Relaxed crystal structures

InAl3P4 (I-42m), relaxed in HSE06:
{"group": "I-42m", "cell": {"a": 5.579, "c": 11.137}, "sites": [["In", "2a", 0, 0, 0], ["Al", "2b", 0, 0, 0.5], ["Al", "4d", 0, 0.5, 0.25], ["P", "8i", 0.2633, 0.2633, 0.1305]]}

Li3InP2 (I-42d), relaxed in HSE06:
{"group": "I-42d", "cell": {"a": 6.013, "c": 11.873}, "sites": [["In", "4a", 0, 0, 0], ["Li", "4b", 0, 0, 0.5], ["Li", "8c", 0, 0, 0.2544], ["P", "8d", 0.2462, 0.25, 0.125]]}

Li3InP2 (P42/nmc), relaxed in HSE06:
{"group": "P4_2/nmc", "origin": 1, "cell": {"a": 4.209, "c": 12.082}, "sites": [["In", "2a", 0, 0, 0], ["Li", "2b", 0, 0, 0.5], ["Li", "4c", 0, 0, 0.2618], ["P", "4d", 0, 0.5, 0.1254]]}

InAl3P4 (Pmn21), relaxed in HSE06:
{"group": "Pmn2_1", "cell": {"a": 7.872, "b": 6.809, "c": 6.465}, "sites": [["In", "2a", 0, 0.8346, 0], ["Al", "2a", 0, 0.1724, 0.4989], ["Al", "4b", 0.2508, 0.3354, -0.0019], ["P", "2a", 0, 0.8379, 0.3949], ["P", "2a", 0, 0.1863, 0.8666], ["P", "4b", 0.2378, 0.3409, 0.3658]]}

LiInP (P-3m1), relaxed in HSE06:
{"group": "P-3m1", "cell": {"a": 4.068, "c": 8.742}, "sites": [["In", "2c", 0, 0, 0.1599], ["P", "2d", "1/3", "2/3", 0.2962], ["Li", "2d", "1/3", "2/3", 0.5909]]}

LiInP (P63/mmc), relaxed in HSE06:
{"group": "P6_3/mmc", "cell": {"a": 4.056, "c": 17.526}, "sites": [["In", "4e", 0, 0, 0.1702], ["P", "4f", "1/3", "2/3", 0.102], ["Li", "4f", "1/3", "2/3", 0.9549]]}

Mg3InP3 (R3m), relaxed in HSE06:
{"group": "R3m", "cell": {"a": 4.202, "c": 31.634}, "sites": [["P", "3a", 0, 0, 0], ["In", "3a", 0, 0, 0.1424], ["P", "3a", 0, 0, 0.2239], ["Mg", "3a", 0, 0, 0.3023], ["Mg", "3a", 0, 0, 0.7044], ["P", "3a", 0, 0, 0.7832], ["Mg", "3a", 0, 0, 0.9007]]}

ScMg3P3 (R3m), relaxed in HSE06:
{"group": "R3m", "cell": {"a": 4.271, "c": 30.557}, "sites": [["P", "3a", 0, 0, 0], ["Sc", "3a", 0, 0, 0.1333], ["P", "3a", 0, 0, 0.2159], ["Mg", "3a", 0, 0, 0.2974], ["Mg", "3a", 0, 0, 0.7005], ["P", "3a", 0, 0, 0.7826], ["Mg", "3a", 0, 0, 0.873]]}

InAl4P5 (I-4), relaxed in HSE06:
{"group": "I-4", "cell": {"a": 8.779, "c": 5.559}, "sites": [["In", "2a", 0, 0, 0], ["Al", "8g", 0.1965, 0.4006, -0.0008], ["P", "2c", 0, 0.5, 0.25], ["P", "8g", 0.2096, 0.8939, 0.2665]]}

Li3InP2 (P42/nmc), relaxed in HSE06:
{"group": "P4_2/nmc", "origin": 1, "cell": {"a": 8.441, "c": 12.039}, "sites": [["In", "8g", 0, 0.2471, 0.1197], ["Li", "8g", 0, 0.2534, 0.3809], ["Li", "8g", 0, 0.2388, 0.6287], ["Li", "8g", 0, 0.2614, 0.8664], ["P", "4c", 0, 0, 0.2479], ["P", "4d", 0, 0.5, 0.2422], ["P", "8f", 0.252, 0.252, 0]]}

Li3InP2 (Cmce), relaxed in HSE06:
{"group": "Cmce", "cell": {"a": 12.04, "b": 12.001, "c": 5.994}, "sites": [["In", "8d", 0.1352, 0, 0], ["Li", "8d", 0.3849, 0, 0], ["Li", "16g", 0.121, 0.2574, 0.0033], ["P", "8e", 0.25, 0.1289, 0.25], ["P", "8f", 0, 0.1228, 0.7671]]}
